Relaxed structures from a DFT study of a free-standing 1.24 nm thick (111) film of Cu (Fm-3m); 6 atomic layers, with 9 N atoms/nm² adsorbed in an ordered layer on the top face

They can include metastable forms, forms that only their symmetry keeps from distorting, and reference structures, such as a clean host or a free molecule. Many lattices were held, and may come from another functional.

A film (12 Cu and 1 N atoms), relaxed in PBEsol:
13
Lattice="3.7926 2.1896 0 -1.2642 2.1896 0 0 0 25.3" pbc="T T F"
Cu 0.027 1.471 7.573
Cu 1.287 3.659 7.568
Cu 0.034 2.932 9.607
Cu 2.562 2.932 9.604
Cu -1.219 2.199 11.656
Cu 1.309 2.198 11.655
Cu 0.058 1.456 13.719
Cu 1.325 3.646 13.715
Cu 0.086 2.913 15.759
Cu 2.617 2.912 15.775
Cu 1.393 2.195 17.806
Cu 2.544 4.318 17.919
N 0.152 1.476 18.909

A film (12 Cu and 1 N atoms), relaxed in PBEsol:
13
Lattice="3.7926 2.1896 0 -1.2642 2.1896 0 0 0 25.3" pbc="T T F"
Cu 0.024 1.469 7.53
Cu 1.292 3.661 7.536
Cu 0.025 2.929 9.567
Cu 2.555 2.93 9.57
Cu -1.252 2.192 11.621
Cu 1.277 2.193 11.621
Cu -0.009 1.45 13.682
Cu 1.252 3.638 13.687
Cu -0.015 2.907 15.745
Cu 2.513 2.906 15.726
Cu -1.262 2.187 17.776
Cu 1.153 2.121 17.89
N 1.288 3.659 18.879

A film (12 Cu and 1 N atoms, net moment 0.3 μB), relaxed in r2SCAN:
13
Lattice="3.7926 2.1896 0 -1.2642 2.1896 0 0 0 25.3" pbc="T T F"
Cu 0.003 1.457 7.493
Cu 1.271 3.649 7.498
Cu 0.004 2.918 9.546
Cu 2.534 2.919 9.546
Cu -1.262 2.187 11.61
Cu 1.269 2.188 11.611
Cu 0 1.455 13.684
Cu 1.261 3.643 13.69
Cu 2.53 2.916 15.741
Cu 0.003 2.917 15.763
Cu -1.243 2.197 17.803
Cu 1.167 2.129 17.929
N 1.306 3.669 18.916

A film (12 Cu and 1 N atoms), relaxed in PBEsol:
13
Lattice="3.7926 2.1896 0 -1.2642 2.1896 0 0 0 25.3" pbc="T T F"
Cu -0.077 1.417 7.577
Cu 2.449 1.416 7.574
Cu 1.188 0.688 9.611
Cu 2.451 2.877 9.611
Cu 1.176 2.141 11.66
Cu 3.708 2.143 11.668
Cu -0.101 1.403 13.739
Cu 2.421 1.4 13.718
Cu 1.167 0.676 15.79
Cu 2.411 2.854 15.769
Cu 3.632 2.099 17.825
Cu 1.218 2.165 17.962
N 1.07 0.62 18.945

A film (12 Cu and 1 N atoms), relaxed in r2SCAN:
13
Lattice="3.7926 2.1896 0 -1.2642 2.1896 0 0 0 25.3" pbc="T T F"
Cu -0.065 1.424 7.543
Cu 2.461 1.423 7.54
Cu 1.197 0.693 9.588
Cu 2.461 2.882 9.591
Cu 1.183 2.145 11.65
Cu 3.715 2.147 11.658
Cu -0.111 1.397 13.743
Cu 2.41 1.393 13.721
Cu 1.157 0.67 15.803
Cu 2.4 2.847 15.782
Cu 3.628 2.097 17.841
Cu 1.218 2.165 18.009
N 1.06 0.614 18.98
